Relaxed structures: AlSi3 on amorphous Al2O3

The learned potential PET-MAD made the oxide and the electrode by melting and quenching. DFT then relaxed the atoms toward forces of 0.1 eV/Å.

A periodic stack of oxide and electrode (Al79O87Si62), relaxed in r2SCAN:
228
Lattice="10.5 0 0 0 10.5 0 0 0 28.1464" pbc="T T T"
O 10.01 10.12 0.028
O 7.481 8.579 0.295
Al 9.83 3.439 0.488
O 1.613 5.9 0.506
O 6.67 6.101 0.723
Al 0.026 6.408 0.801
O 4.235 1.695 1.024
O 9.017 1.922 1.004
Al 7.218 1.846 1.206
O 1.117 3.294 1.189
O 6.449 3.485 1.185
O 3.858 4.567 1.2
O 6.532 0.219 1.344
O 2.367 9.573 1.301
Al 4.806 10.402 1.258
O 9.691 4.971 1.494
Al 9.799 0.434 1.605
O 5.318 8.469 1.604
Al 4.8 3.21 1.798
Al 2.498 5.432 1.907
O 0.109 7.838 1.884
Al 7.168 9.207 2.114
O 0.73 1.081 2.308
Al 1.706 8.356 2.377
Al 6.975 6.013 2.474
O 2.88 7.084 2.524
O 8.915 9.77 2.613
Al 2.318 0.369 2.776
O 7.739 7.562 2.824
O 4.077 0.037 2.865
Al 1.158 2.848 2.909
O 7.589 1.892 3.028
Al 4.532 7.508 2.964
O 5.411 6.008 3.228
Al 9.396 8.015 3.248
O 7.768 4.66 3.305
Al 9.499 4.768 3.277
O 1.901 4.584 3.358
O 5.195 3.354 3.491
O 2.461 1.937 3.668
O 1.541 9.516 3.73
O 10.049 6.319 3.76
O 6.643 10.023 3.898
Al 6.913 3.202 4.015
O 10.222 3.299 3.968
Al 4.944 10.176 4.338
Al 7.878 0.705 4.396
O 4.51 8.492 4.39
Al 4.859 4.793 4.607
O 9.703 0.756 4.899
O 3.663 6.109 4.964
O 9.942 8.422 4.965
Al 0.378 9.897 5.049
Al 2.314 5.024 5.081
Al 2.985 2.141 5.327
O 7.182 2.051 5.4
O 3.554 3.769 5.418
O 3.876 0.594 5.489
O 6.374 4.386 5.508
Al 10.105 6.7 5.486
Al 10.164 2.379 5.585
Al 4.359 7.465 5.849
O 8.766 5.851 6.012
O 1.131 5.955 6.025
O 1.392 2.557 6.127
O 5.948 7.007 6.163
Al 7.121 5.832 6.42
O 1.421 10.278 6.429
O 3.283 8.323 6.821
Al 6.84 3.101 6.852
Al 3.291 10.025 6.902
Si 7.397 9.638 7.253
Si 9.125 2.666 7.871
Al 1.065 3.241 7.89
Si 1.273 5.78 7.861
Si 0.795 10.219 8.064
Si 5.327 0.054 8.186
Si 9.054 0.353 8.419
Si 3.343 5.104 8.471
Si 5.356 2.306 8.562
Si 7.806 7.729 8.62
Si 7.055 5.366 8.747
Si 1.253 8.017 8.809
Si 3.326 2.999 9.449
Si 1.698 1.288 9.617
Si 8.547 3.979 9.9
Si 5.035 5.938 9.864
Si 9.75 7.883 9.918
Si 3.176 7.845 10.238
Si 4.803 9.645 10.209
Si 6.299 7.874 10.37
Al 10.027 2.004 10.685
Al 6.361 2.942 10.817
Si 9.891 5.717 10.822
Si 9.268 10.038 10.93
Al 2.665 10.205 11.42
Si 5.668 0.757 11.77
Si 2.998 3.466 11.82
Si 4.856 4.815 11.893
Si 1.11 4.788 12.085
Si 7.493 9.938 12.449
Si 3.261 7.675 12.541
Si 6.902 7.722 12.562
Si 0.523 10.031 12.601
Si 8.88 6.601 12.723
Si 8.031 2.683 12.765
Si 10.251 3.238 13.227
Si 6.288 4.128 13.609
Si 1.673 6.439 13.627
Si 10.462 8.022 13.696
Si 4.79 0.823 13.916
Si 2.856 2.205 13.907
Al 5.16 6.579 13.899
Si 8.523 4.813 14.161
Si 0.718 1.218 14.3
Al 8.142 0.796 14.419
Al 4.105 9.066 14.502
Si 3.02 5.894 15.441
Al 5.97 2.397 15.457
Al 10.396 3.919 15.684
Al 6.421 5.188 15.822
Si 2.711 3.562 15.931
Si 6.089 8.082 15.898
Si 9.785 8.375 15.873
Si 2.505 10.309 15.923
Si 7.887 9.734 16.32
Al 9.928 1.3 16.628
Si 8.109 3.097 16.551
Si 10.114 6.173 16.57
Si 4.697 3.945 17.179
Si 1.142 8.912 17.172
Al 4.348 9.318 17.241
Si 1.812 6.696 17.313
Si 6.072 0.733 17.598
Al 3.438 1.436 17.588
Si 1.217 2.712 17.701
Si 8.306 5.258 17.728
Si 6.489 6.911 17.909
Al 8.689 10.272 18.702
Al 7.845 2.243 18.918
Si 5.301 2.553 18.947
Si 4.846 5.582 18.873
Al 1.167 4.403 19.448
Si 0.707 9.563 19.379
Si 2.765 6.371 19.46
Si 5.334 9.786 19.486
Si 7.224 8.394 19.564
Si 1.993 1.063 19.701
Si 9.385 5.356 19.828
Al 6.778 4.526 19.98
Al 3.058 8.722 20.09
Al 9.574 7.856 20.252
Al 4.312 1.272 20.786
O 1.904 3.789 21.016
Al 1.233 2.256 21.712
O 6.767 4.791 21.779
Al 8.58 4.167 21.865
Al 2.206 5.288 21.876
O 3.396 8.667 21.873
O 9.239 8.03 22.061
Al 7.445 8.294 22.128
O 7.895 2.456 22.227
O 10.233 3.243 22.189
O 6.508 9.875 22.196
O 5.822 7.477 22.265
O 1.299 6.814 22.35
O 0.259 0.835 22.456
Al 5.532 5.787 22.528
Al 6.859 1.066 22.558
O 5.106 1.551 22.578
O 3.819 5.465 22.579
Al 4.975 9.03 22.586
Al 9.382 1.783 23.025
Al 10.157 6.898 23.038
O 9.324 5.342 23.104
Al 2.466 7.919 23.161
O 2.442 1.693 23.346
O 8.29 0.481 23.598
O 1.69 4.588 23.589
Al 1.313 0.407 23.769
O 1.432 9.15 23.791
Al 0.018 4.181 23.892
Al 4.054 1.976 23.996
O 7.517 8.213 24.027
O 4.441 9.399 24.177
O 5.903 5.762 24.305
Al 3.181 5.131 24.372
O 9.926 2.612 24.487
O 4.358 3.667 24.471
O 3.128 7.028 24.527
O 10.407 7.268 24.769
Al 8.066 9.712 24.762
Al 6.621 7.163 25.139
O 7.234 3.088 25.202
Al 5.9 4.219 25.173
Al 0.548 8.871 25.345
O 0.634 0.212 25.392
O 4.433 1.175 25.557
O 10.027 4.765 25.564
O 6.712 10.458 25.57
Al 5.058 9.858 25.73
O 9.249 9.143 25.929
Al 9.17 3.221 25.986
Al 9.438 6.327 25.966
Al 7.128 1.556 26.11
O 2.855 5.329 26.152
O 7.724 6.326 26.154
Al 3.046 7.091 26.325
O 5.696 8.178 26.293
O 8.798 1.426 26.432
O 1.946 8.534 26.605
Al 10.43 0.898 26.863
O 5.559 4.568 26.871
O 0.192 2.769 27.125
O 3.343 3.111 27.248
Al 4.466 1.708 27.31
O 6.229 1.823 27.535
O 8.485 3.969 27.538
Al 3.894 4.898 27.524
O 9.836 7.141 27.53
O 1.73 0.899 27.575
Al 8.998 8.739 27.638
O 4.244 10.177 27.566
O 4.184 6.795 27.705
Al 2.451 9.835 27.727
Al 1.804 2.627 27.851
Al 6.922 4.598 27.987
Al 5.878 7.593 28.083

A periodic stack of oxide and electrode (Al79O87Si62), relaxed in r2SCAN:
228
Lattice="10.5 0 0 0 10.5 0 0 0 28.9381" pbc="T T T"
Al 0.543 0.592 0.082
O 8.963 4.631 0.228
O 6.244 3.727 0.258
O 3.531 4.469 0.406
Al 2.781 6.169 0.363
O 4.095 1.565 0.482
Al 5.844 2.04 0.54
O 6.259 6.203 0.514
Al 2.914 2.853 0.817
Al 3.611 10.304 0.755
O 1.843 10.091 0.905
O 1.065 6.224 0.993
Al 7.394 4.969 1.149
Al 1.135 8.231 1.094
Al 5.673 7.834 1.193
O 9.835 8.512 1.331
Al 10.106 5.4 1.4
O 3.996 6.986 1.533
O 5.014 9.644 1.616
O 10.291 1.269 1.663
O 8.724 6.291 2.133
O 6.31 1.612 2.16
O 2.419 2.59 2.499
O 0.281 4.239 2.51
O 8.095 9.961 2.487
Al 0.626 2.522 2.591
O 6.655 7.894 2.647
O 1.874 8.042 2.709
Al 8.51 8.169 2.728
Al 6.334 10.362 2.652
O 7.456 4.275 2.757
Al 9.332 0.639 3.187
Al 3.23 6.859 3.17
Al 6.729 2.863 3.512
O 2.731 5.186 3.496
Al 8.138 5.71 3.85
O 10.498 1.819 4.043
O 4.956 3.187 3.957
Al 3.145 3.39 4.018
O 7.987 1.602 4.058
Al 0.901 5.088 4.126
O 10.234 9.762 4.11
Al 1.017 8.497 4.167
O 5.714 9.842 4.168
O 8.574 7.482 4.373
Al 6.006 7.838 4.361
O 6.425 6.05 4.51
O 4.179 7.578 4.485
O 9.606 4.992 4.62
O 1.06 6.798 4.783
O 1.568 3.658 5.016
O 2.186 9.297 5.197
O 3.487 1.878 5.396
O 6.987 3.507 5.397
Al 0.468 2.417 5.618
Al 5.136 2.598 5.698
Al 7.966 1.974 5.836
Al 2.78 0.347 5.89
O 6.75 8.541 5.929
Al 5.846 10.085 5.889
Al 10.29 10.098 5.927
Al 6.339 5.194 6.07
Al 3.499 8.183 6.101
O 6.249 1.271 6.175
O 1.068 0.856 6.252
Al 8.302 7.683 6.321
O 10.12 8.388 6.341
O 9.454 2.965 6.396
Al 9.354 4.753 6.385
O 8.804 0.42 6.498
O 4.184 9.859 6.479
O 7.97 5.838 6.559
Al 0.711 6.987 6.563
O 4.925 4.071 6.674
O 0.14 5.527 7.186
O 2.185 7.588 7.194
Si 5.052 6.892 7.751
Si 8.672 0.289 8.317
Si 4.761 4.692 8.284
Si 8.321 8.508 8.737
Al 2.889 7.642 8.877
Si 0.33 0.78 9.175
Si 6.972 1.57 9.328
Si 6.882 3.966 9.427
Si 2.391 10.056 9.419
Al 6.087 8.156 9.523
Si 2.905 3.896 9.554
Si 0.717 2.968 9.737
Al 4.772 0.496 9.957
Si 9.257 4.228 10.16
Si 2.27 5.952 10.569
Si 9.577 8.191 10.677
Si 10.451 6.06 11.093
Si 3.647 2.362 11.226
Si 0.495 10.02 11.169
Al 8.3 0.976 11.415
Si 5.029 8.955 11.497
Si 6.652 4.601 11.705
Al 3.074 10.402 12.03
Si 1.409 2.655 12.052
Si 8.5 3.266 12.268
Si 4.696 3.857 12.626
Si 3.284 5.727 12.674
Si 8.381 8.319 12.687
Si 6.749 9.956 12.726
Si 0.075 0.989 12.983
Si 6.846 6.559 12.972
Si 10.303 5.814 13.449
Al 6.736 1.837 13.568
Si 1.646 4.412 13.73
Si 4.737 7.283 13.717
Si 1.835 9.072 13.736
Si 10.303 8.011 14.07
Si 3.872 0.803 14.304
Si 8.252 5.673 14.585
Si 8.566 3.41 14.671
Si 1.591 0.635 14.848
Si 4.552 2.975 14.778
Si 5.649 9.795 14.893
Si 8.924 0.998 15.152
Al 3.429 8.646 15.609
Si 6.612 2.958 15.927
Si 2.392 3.739 15.965
Si 4.69 6.378 15.955
Al 0.142 2.604 16.28
Si 6.893 0.735 16.39
Si 9.943 8.092 16.366
Si 0.062 10.383 16.512
Si 7.905 6.892 16.598
Si 5.889 8.259 16.78
Si 2.8 5.745 17.132
Al 9.47 4.825 17.244
Al 6.214 4.933 17.345
Al 3.527 2.006 17.449
Si 0.783 6.698 17.73
Al 8.051 9.438 17.694
Al 1.929 9.145 17.854
Al 4.497 10.041 17.974
Si 10.448 0.603 18.744
Si 9.567 2.794 18.733
Al 6.916 1.516 19.033
Si 5.113 3.131 18.981
Al 7.947 6.211 19.093
Si 2.312 0.81 19.311
Si 3.677 6.137 19.271
Si 5.775 5.282 19.766
Al 10.404 5.341 19.81
Si 9.3 9.221 19.786
Si 0.728 7.834 19.922
Al 3.251 8.449 20.048
Al 1.125 2.858 20.189
Al 7.063 8.311 20.389
Si 5.585 10.31 20.362
Si 8.43 2.676 20.825
Si 2.603 4.733 20.766
Si 4.296 3.077 21.22
Si 3.576 0.814 21.348
Si 8.679 4.856 21.551
O 3.484 8.481 21.83
Al 7.224 0.777 21.937
O 0.765 2.526 21.912
O 6.628 7.6 22.051
O 2.031 5.464 22.233
Al 10.045 1.255 22.331
Al 6.21 5.22 22.306
O 5.534 3.409 22.432
Al 0.546 6.575 22.558
Al 4.932 7.882 22.648
O 0.511 10.224 22.587
Al 2.176 9.584 22.705
O 8.674 0.136 22.764
O 4.661 6.095 22.838
O 9.566 7.576 22.912
Al 0.535 3.63 23.32
Al 7.857 7.264 23.319
O 1.59 7.877 23.397
Al 3.339 4.981 23.465
Al 9.624 9.308 23.498
O 6.548 1.049 23.607
O 5.198 9.16 23.841
O 2.216 3.543 23.912
O 9.878 2.345 24.01
O 0.184 5.29 24.044
O 6.985 5.891 24.046
Al 5.622 2.529 24.078
O 7.941 8.718 24.321
O 2.491 10.259 24.411
O 4.512 3.977 24.647
Al 6.825 10.029 24.676
O 7.098 3.25 24.922
O 4.374 1.444 24.953
Al 8.477 2.153 25.047
O 3.036 5.963 24.995
Al 2.169 7.468 24.966
Al 4.184 10.033 25.021
Al 3.126 2.677 25.135
O 10.38 9.668 25.105
Al 7.061 4.936 25.495
Al 1.233 0.226 25.576
Al 10.388 5.682 25.71
O 7.998 0.593 25.755
O 1.615 1.893 25.902
O 3.298 8.493 25.864
O 0.723 7.217 25.996
Al 4.082 5.067 26.104
O 5.705 9.882 26.107
O 8.673 5.284 26.224
Al 10.455 8.735 26.626
O 3.138 3.682 26.724
O 5.776 5.027 26.747
O 8.877 2.599 26.926
O 0.417 4.459 26.984
Al 1.547 3.113 27.165
O 0.963 10.14 27.285
Al 8.192 1.071 27.444
Al 9.229 4.193 27.51
Al 3.419 8.078 27.518
O 9.236 8.086 27.586
O 3.914 6.314 27.723
Al 5.906 9.87 27.822
O 6.583 0.995 28.233
O 4.226 9.471 28.216
O 9.241 0.18 28.519
Al 5.218 5.089 28.517
O 2.131 7.803 28.611
O 1.464 2.308 28.748
O 6.879 8.81 28.885
Al 8.696 8.991 28.922

A periodic stack of oxide and electrode (Al79O87Si62), relaxed in r2SCAN:
228
Lattice="10.5 0 0 0 10.5 0 0 0 28.5844" pbc="T T T"
O 4.313 5.431 0.069
O 10.383 7.437 0.137
O 5.005 2.503 0.195
O 6.245 10.32 0.24
O 2.965 0.324 0.27
Al 1.179 3.277 0.32
O 7.204 4.142 0.267
Al 6.044 8.622 0.436
O 0.682 1.549 0.573
Al 5.523 4.217 0.575
Al 2.74 5.325 0.852
O 7.719 8.045 0.87
Al 6.143 1.315 1.037
O 1.341 9.245 1.206
Al 8.412 3.484 1.295
O 10.181 3.923 1.326
O 4.651 8.233 1.373
O 7.899 1.731 1.489
O 2.619 3.635 1.474
Al 1.531 0.437 1.709
Al 0.671 7.739 1.888
O 1.854 6.346 1.954
O 5.323 4.087 2.372
Al 3.834 2.801 2.543
O 9.644 6.825 2.462
Al 8.629 0.554 2.647
O 5.224 1.423 2.566
Al 9.974 5.09 2.743
Al 8.039 7.64 2.656
O 10.422 0.478 2.775
O 2.762 1.129 2.764
O 8.263 4.437 2.839
O 6.484 6.711 2.787
Al 4.933 7.622 2.943
O 8.003 9.432 3.08
Al 6.596 4.988 3.286
Al 4.186 0.294 3.437
Al 2.163 6.406 3.728
O 3.964 6.366 3.687
O 1.178 7.952 3.725
O 4.704 9.153 3.897
O 0.803 5.102 4.005
O 8.474 1.302 4.232
O 3.308 3.355 4.166
Al 10.393 0.804 4.541
O 8.14 7.46 4.601
O 0.263 2.508 4.913
Al 8.093 9.168 4.935
O 6.724 5.07 5.03
O 4.209 0.873 5.095
Al 1.821 3.326 5.148
O 1.522 10.414 5.067
Al 0.696 8.828 5.185
O 9.696 9.77 5.248
Al 4.16 6.125 5.547
O 2.396 6.267 5.527
Al 7.351 1.391 5.579
Al 4.286 2.695 5.572
O 6.742 10.157 5.612
O 6.078 2.577 5.693
Al 5.142 9.194 5.681
O 9.389 5.217 5.791
Al 0.632 5.891 5.801
Al 7.864 6.223 5.839
O 5.208 7.465 5.926
Al 9.822 3.499 6.127
Al 2.747 0.512 6.178
O 4.488 4.496 6.234
O 2.689 2.275 6.373
O 0.431 7.576 6.418
O 1.073 4.292 6.492
O 8.616 2.206 6.638
Al 6.203 4.17 6.614
O 3.808 9.686 6.845
O 7.258 5.408 7.384
Si 7.891 8.249 7.906
Si 9.69 1.982 8.091
Si 0.522 0.034 8.21
Al 0.656 7.779 8.241
Al 0.971 3.843 8.281
Si 4.055 9.563 8.551
Si 6.172 3.078 8.944
Si 7.855 6.11 8.854
Si 6.244 9.301 9.11
Si 10.175 5.725 9.218
Si 2.878 7.687 9.312
Si 3.004 3.376 9.519
Si 9.376 9.181 9.46
Si 3.504 1.116 9.559
Si 6.511 0.982 9.845
Si 8.346 2.672 9.853
Si 1.464 0.357 10.274
Si 4.976 4.379 10.631
Si 8.67 0.495 10.861
Si 6.913 5.903 11.079
Al 9.003 4.577 11.328
Al 3.672 6.387 11.301
Al 9.067 7.511 11.317
Si 2.158 8.878 11.261
Si 1.598 3.315 11.399
Al 6.094 8.267 11.379
Si 4.821 0.972 11.528
Al 0.897 5.783 11.474
Si 0.082 1.522 11.76
Si 4.87 3.081 12.541
Al 7.056 0.601 12.715
Si 3.807 9.712 12.715
Si 0.478 8.293 12.783
Si 7.836 8.749 13.161
Al 8.816 2.595 13.407
Si 2.751 2.764 13.385
Si 0.414 0.001 13.537
Si 10.233 4.743 13.558
Al 6.992 6.453 13.661
Si 3.057 6.443 13.871
Si 6.516 3.092 14.2
Al 5.599 8.949 14.192
Si 2.571 0.611 14.275
Si 1.841 4.536 14.546
Si 8.805 10.432 14.592
Si 1.453 7.844 14.911
Si 6.056 0.93 15.08
Si 4.989 6.463 15.135
Si 8.879 5.751 15.15
Al 10.057 2.719 15.68
Si 5.461 4.321 16.017
Al 1.629 9.868 16.335
Si 7.858 4.08 16.485
Si 10.349 7.096 16.458
Si 9.045 9.05 16.515
Al 4.05 0.51 16.555
Si 4.96 8.371 16.63
Al 7.647 1.507 16.832
Si 1.849 4.317 16.887
Si 10.055 0.662 17.141
Si 7.119 8.286 17.509
Si 3.282 2.638 17.793
Al 6.499 5.942 17.759
Si 0.046 3.486 18.1
Al 5.71 3.277 18.214
Si 2.401 5.946 18.509
Si 4.051 7.585 18.627
Si 2.859 9.582 18.563
Si 8.552 4.507 18.763
Si 0.388 7.221 18.907
Al 8.678 10.176 19.049
Si 6.521 1.142 19.103
Si 0.223 1.236 19.321
Si 3.784 4.132 19.693
Si 7.513 8.174 19.834
Si 0.837 9.387 19.833
Si 2.516 2.103 19.995
Al 8.56 2.349 19.958
Al 4.395 0.424 20.102
Al 1.306 4.223 20.149
Si 5.883 5.122 20.09
Si 9.038 6.383 20.123
Si 5.388 7.41 20.583
O 8.399 2.802 21.684
O 1.329 5.018 21.749
O 4.905 10.432 21.815
Al 7.019 3.911 21.868
O 2.685 8.158 21.892
Al 1.808 6.697 22.016
Al 0.97 9.274 22.362
O 0.28 7.492 22.462
O 5.757 2.758 22.651
Al 8.847 6.627 22.672
Al 3.769 9.29 22.665
O 2.38 10.46 22.72
O 10.114 0.049 22.789
Al 5.993 0.953 22.818
O 0.417 2.619 22.772
Al 9.261 1.787 22.902
O 7.697 0.639 23.036
O 2.804 2.942 23.039
O 7.508 5.217 23.005
Al 1.746 1.483 23.181
Al 1.406 4.074 23.26
O 8.183 8.137 23.255
Al 4.36 3.451 23.549
Al 8.666 9.737 23.529
O 4.707 5.171 23.569
O 2.248 6.253 23.765
O 9.737 6.054 24.152
O 4.227 8.542 24.239
Al 6.356 5.153 24.319
Al 0.724 7.11 24.337
O 1.039 8.834 24.344
O 5.26 0.734 24.392
O 9.159 2.535 24.536
Al 4.015 6.641 24.476
O 1.185 1.17 24.875
O 1.328 3.941 25.099
O 5.955 6.638 25.105
O 6.569 3.626 25.202
O 4.116 3.185 25.318
O 9.178 10.099 25.26
Al 0.212 2.559 25.43
Al 0.511 10.095 25.37
Al 5.535 2.041 25.673
Al 4.748 9.842 25.661
Al 8.134 3.057 25.903
Al 9.369 6.014 25.879
O 6.556 9.404 25.97
O 3.512 5.878 26.105
O 0.497 6.726 26.108
Al 2.827 4.106 26.174
Al 6.739 7.673 26.217
O 7.2 1.606 26.432
O 8.93 4.494 26.441
Al 7.887 10.491 26.474
O 4.529 0.896 26.631
O 8.42 7.364 26.668
O 9.969 2.02 26.918
O 3.785 8.847 26.854
O 1.024 9.965 27.078
O 2.464 2.861 27.459
Al 4.085 7.007 27.476
Al 1.037 6.611 27.721
O 5.809 7.447 27.673
Al 10.404 0.629 27.879
Al 3.653 1.608 27.928
O 8.96 10.01 27.888
Al 2.464 9.274 28.123
O 1.466 4.979 28.177
O 2.498 7.392 28.227
Al 8.924 8.21 28.205

A periodic stack of oxide and electrode (Al79O87Si62), relaxed in r2SCAN:
228
Lattice="10.5 0 0 0 10.5 0 0 0 29.2155" pbc="T T T"
Al 3.715 1.413 0.276
O 4.6 2.961 0.358
Al 9.175 5.341 0.449
Al 1.947 5.657 0.367
O 5.65 7.626 0.352
O 7.96 9.615 0.39
O 5.1 0.081 0.628
Al 4.465 8.933 0.623
Al 6.308 3.331 0.825
O 8.494 3.676 0.792
O 0.329 5.083 0.797
O 8.191 6.593 0.927
O 1.206 9.729 0.971
Al 9.823 9.575 1.092
Al 6.782 0.115 1.193
O 9.794 0.868 1.217
O 2.063 7.231 1.151
O 7.09 1.815 1.258
Al 1.202 0.947 1.502
O 5.82 4.974 1.528
Al 6.61 6.619 1.483
O 2.449 4.653 1.913
O 3.019 1.438 2.008
Al 8.861 2.201 1.976
Al 4.139 4.925 2.251
O 3.913 9.048 2.311
Al 0.754 4.447 2.436
O 0.138 2.781 2.522
O 9.514 8.785 2.632
Al 2.712 7.739 2.668
O 6.714 9.956 2.878
O 4.067 6.552 2.974
O 6.683 7.442 3.012
O 0.97 0.446 3.299
Al 3.592 2.236 3.447
Al 5.006 9.953 3.426
O 8.144 1.999 3.593
O 4.516 3.783 3.552
Al 7.974 8.713 3.604
O 10.452 5.208 3.705
O 1.476 8.172 3.768
O 4.977 1.175 3.896
Al 0.243 9.477 3.924
Al 0.652 1.978 4.044
Al 5.318 7.165 4.068
O 2.171 2.861 4.343
Al 6.658 1.751 4.45
O 4.87 8.742 4.727
O 9.068 9.84 4.691
Al 5.127 4.299 5.181
O 5.781 5.929 5.171
O 2.315 5.955 5.151
O 7.966 7.729 5.201
O 6.437 3.208 5.433
Al 10.116 5.391 5.377
O 10.378 1.59 5.502
Al 2.247 4.3 5.527
Al 1.64 7.577 5.493
O 7.017 0.573 5.747
O 0.705 9.299 5.848
Al 8.825 0.76 5.929
O 8.485 5.01 5.867
O 10.425 7.031 5.992
Al 9.369 8.544 6.08
Si 3.685 8.807 6.142
O 3.812 3.834 6.231
O 0.633 4.11 6.225
Al 7.297 6.35 6.168
Al 7.522 3.691 6.831
O 8.726 2.406 6.985
Al 10.476 2.668 7.009
Si 3.839 0.499 7.052
Si 6.119 0.172 7.217
O 9.248 10.013 7.194
O 6.741 5.2 7.478
Al 0.529 10.161 7.455
O 0.887 1.386 7.818
Al 3.94 3.171 7.96
Si 4.478 7.694 8.002
Si 6.733 8.453 8.041
Si 6.263 2.097 8.572
Si 3.409 5.685 8.807
Al 7.196 5.947 9.023
Si 3.485 9.648 8.965
Al 1.668 1.566 9.463
Si 0.371 4.075 9.577
Si 9.618 6.231 9.6
Si 1.261 9.302 9.611
Al 1.606 6.852 10.12
Si 7.216 9.448 10.149
Si 7.647 1.262 10.259
Si 8.523 4.045 10.251
Si 5.123 5.834 10.337
Al 4.421 1.811 10.461
Si 9.864 2.038 10.681
Si 4.984 9.611 10.792
Si 1.155 4.405 11.845
Si 4.539 7.524 11.771
Si 9.164 6.797 11.876
Al 5.588 4.098 11.967
Al 1.219 10.137 12.026
Si 7.963 8.746 12.245
Si 6.544 1.842 12.271
Si 8.072 4.839 12.507
Si 2.365 7.96 12.494
Si 2.831 1.44 12.733
Si 9.813 3.161 12.724
Si 3.203 3.773 12.744
Si 4.865 0.34 12.771
Si 0.716 6.388 12.872
Si 9.629 10.021 13.326
Al 6.118 7.866 13.649
Al 6.881 3.45 14.217
Si 9.632 1.574 14.446
Al 3.321 7.454 14.826
Si 4.826 9.684 14.796
Si 3.101 2.331 14.949
Si 3.067 4.757 14.945
Al 5.512 5.596 14.992
Al 8.107 6.502 14.999
Si 9.371 8.689 15.242
Si 0.883 5.642 15.251
Si 1.103 1.416 15.815
Si 7.855 1.871 16.004
Si 0.967 7.894 16.008
Al 2.493 9.898 16.026
Al 5.261 1.361 16.052
Al 7.082 9.681 16.137
Al 7.389 4.518 16.686
Si 6.451 7.37 16.987
Si 4.149 7.397 17.264
Al 3.255 5.047 17.447
Si 0.551 4.688 17.5
Al 9.592 9.555 17.738
Si 0.581 2.391 17.856
Si 8.91 1.447 18.093
Si 3.722 9.563 18.116
Si 5.444 4.18 18.179
Si 9.014 5.476 18.241
Si 5.82 0.061 18.273
Al 1.318 8.325 18.426
Si 4.444 2.124 18.53
Si 7.006 7.442 19.225
Si 9.349 7.526 19.285
Si 2.274 2.531 19.504
Si 3.057 6.867 19.452
Si 1.761 4.873 19.568
Si 7.953 2.192 20.141
Si 5.931 5.54 20.061
Si 8.055 4.577 20.165
Si 6.737 9.513 20.347
Si 5.698 1.488 20.357
Si 3.127 9.105 20.355
Al 0.648 9.512 20.752
Si 8.845 0.129 20.854
Al 1.441 1.36 21.53
O 8.952 5.276 21.464
Al 9.772 6.923 21.716
Si 4.946 10.166 21.667
O 0.401 8.286 22.148
O 4.166 3.863 22.159
Al 4.899 5.401 22.246
O 0.204 2.516 22.298
Al 10.074 4.183 22.282
O 0.643 5.525 22.558
O 8.874 0.298 22.655
O 2.552 1.296 22.935
O 8.467 7.735 23.01
Al 3.461 2.788 23.229
O 6.394 5.505 23.237
Al 9.358 1.885 23.285
O 3.727 6.36 23.345
O 8.748 3.568 23.387
Al 2.113 5.554 23.572
Al 1.217 8.403 23.695
O 2.834 9.03 23.698
Al 8.896 9.339 23.68
Al 3.749 0.179 23.757
Al 7.094 6.998 23.9
O 2.391 3.864 24.172
Al 7.432 4.424 24.223
O 4.418 1.891 24.404
Al 3.995 7.838 24.454
O 5.808 8.032 24.511
O 1.416 6.867 24.577
O 10.467 9.316 24.562
O 7.758 9.848 24.897
O 9.569 1.62 25.003
O 7.945 5.936 25.078
O 6.76 3.352 25.316
O 4.37 10.033 25.314
Al 6.114 9.667 25.581
Al 5.509 2.274 25.749
Al 2.704 3.566 25.906
O 10.381 4.692 25.915
Al 8.312 0.83 26.13
Al 10.254 2.934 26.088
Al 0.958 6.144 26.21
O 3.465 7.78 26.163
O 6.521 0.909 26.292
O 2.517 5.24 26.273
Al 10.485 9.131 26.328
O 1.449 2.377 26.437
O 10.12 7.367 26.389
Al 8.79 6.21 26.574
O 4.268 3.238 26.684
Al 3.797 9.447 26.988
O 1.425 9.854 27.021
O 9.097 9.979 27.04
O 8.997 2.302 27.229
O 5.614 8.983 27.194
O 5.155 5.965 27.319
Al 3.355 6.414 27.331
O 7.722 7.426 27.429
Al 1.889 0.998 27.538
O 3.615 0.654 27.722
Al 6.017 7.392 27.798
O 8.89 5.084 27.926
O 1.589 6.749 27.957
Al 4.789 4.237 28.087
Al 8.203 3.495 28.171
Al 8.563 8.747 28.227
O 6.51 3.726 28.296
O 3.293 8.649 28.583
O 3.423 5.201 28.765
O 10.135 8.406 28.913
Al 1.488 8.364 29.035
O 1.819 1.659 29.147
